Relaxed structures from a DFT study of the reaction Ti-O + H2O → Ti-OH + H-O of one molecule with one Ti-O bond in amorphous TiSi2O6

They can include metastable forms, forms that only their symmetry keeps from distorting, and reference structures, such as a clean host or a free molecule. Many lattices were held, and may come from another functional. Learned potentials proposed many of the starting structures, and made any amorphous part.

A cell of the film after the gas was taken out (72 O, 24 Si and 12 Ti atoms), relaxed in r2SCAN+rVV10:
108
Lattice="11.8276 0.0643 -0.23 0.0642 11.7037 0.0183 -0.2289 0.0183 12.0015" pbc="T T T"
O 10.832 1.871 -0.182
O 6.316 2.785 -0.099
Ti 5.079 7.838 -0.005
Ti 2.136 4.905 0.079
Si 2.757 9.74 0.207
O 10.509 4.513 0.286
O 2.441 11.311 0.386
O 6.559 0.204 0.466
O 6.788 8.2 0.479
Ti 5.26 4.009 0.709
O 9.113 0.444 0.997
O 3.988 6.985 1.227
O 6.263 5.356 1.439
O 2.21 1.946 1.593
Si 7.656 0.054 1.668
Si 1.94 0.362 1.738
O 2.501 9.038 1.678
O 0.344 0.14 1.947
O 2.148 4.556 1.864
Ti 10.643 1.128 1.964
O 4.444 3.226 2.106
Ti 10.261 4.531 2.09
Ti 6.867 8.689 2.2
O 7.759 10.265 2.294
O 10.776 2.859 2.441
Si 2.842 3.192 2.415
Si 3.641 8.104 2.368
O 5.083 8.901 2.527
O 8.535 4.764 2.58
O 7.309 1.104 2.849
Si 7.161 5.6 2.785
O 7.502 7.184 2.975
O 2.896 11.501 2.977
O 11.286 5.664 3.07
O 10.021 0.516 3.564
O 3.243 7.589 3.842
O 2.618 3.018 3.992
O 5.198 0.14 4.056
O 6.335 5.141 4.102
Si 6.489 1.103 4.244
Si 3.73 11.401 4.354
O 0.589 1.436 4.606
O 6.14 2.618 4.621
O 10.686 8.158 4.57
Ti 10.995 6.358 4.714
O 0.321 10.431 4.865
Ti 11.146 0.35 4.953
O 3.609 9.929 4.989
Si 2.024 1.995 5.084
Si 3.727 8.331 5.217
Si 6.208 4.072 5.304
O 3.04 0.768 5.373
O 9.546 5.512 5.358
Si 11.248 9.399 5.431
O 7.366 0.54 5.49
O 5.279 7.986 5.571
O 10.103 10.435 5.997
O 4.829 4.222 6.154
O 0.459 6.105 6.209
O 7.449 4.275 6.345
O 1.807 2.773 6.447
O 2.836 7.793 6.446
O 6.292 10.162 6.544
Si 8.948 4.806 6.694
O 10.857 1.037 6.758
Si 6.108 8.604 6.82
O 0.268 8.738 6.907
Si 6.917 11.596 6.904
O 7.527 7.842 7.006
O 9.887 3.564 7.125
Ti 1.291 7.339 7.266
O 5.675 0.775 7.553
Si 4.536 4.356 7.747
Ti 10.006 11.373 7.675
O 8.999 5.908 7.899
O 8.2 11.432 7.872
Si 2.192 2.773 8.001
O 4.97 5.829 8.132
O 2.968 4.202 8.171
O 5.291 8.4 8.222
Ti 10.816 2.557 8.318
O 3.266 1.609 8.41
Si 8.194 7.224 8.37
O 5.346 3.186 8.547
O 10.873 10.123 8.643
Si 4.877 1.625 8.667
O 0.791 2.628 8.769
Si 5.449 7.021 9.068
O 1.241 7.28 9.094
O 9.014 8.376 9.123
O 10.166 0.968 9.212
O 7.017 6.794 9.401
O 10.379 3.533 9.794
Si 10.147 9.284 9.834
O 5.217 1.036 10.139
O 4.607 7.033 10.426
O 11.133 8.218 10.535
O 7.814 1.268 10.592
Si 0.87 7.75 10.605
O 9.596 10.47 10.829
Ti 9.442 0.612 10.911
O 1.652 9.106 11.033
Si 6.331 1.334 11.273
Si 10.969 3.432 11.299
O 0.741 3.674 11.495
O 3.633 4.487 11.647
O 1.25 6.545 11.615
O 4.082 9.473 11.815
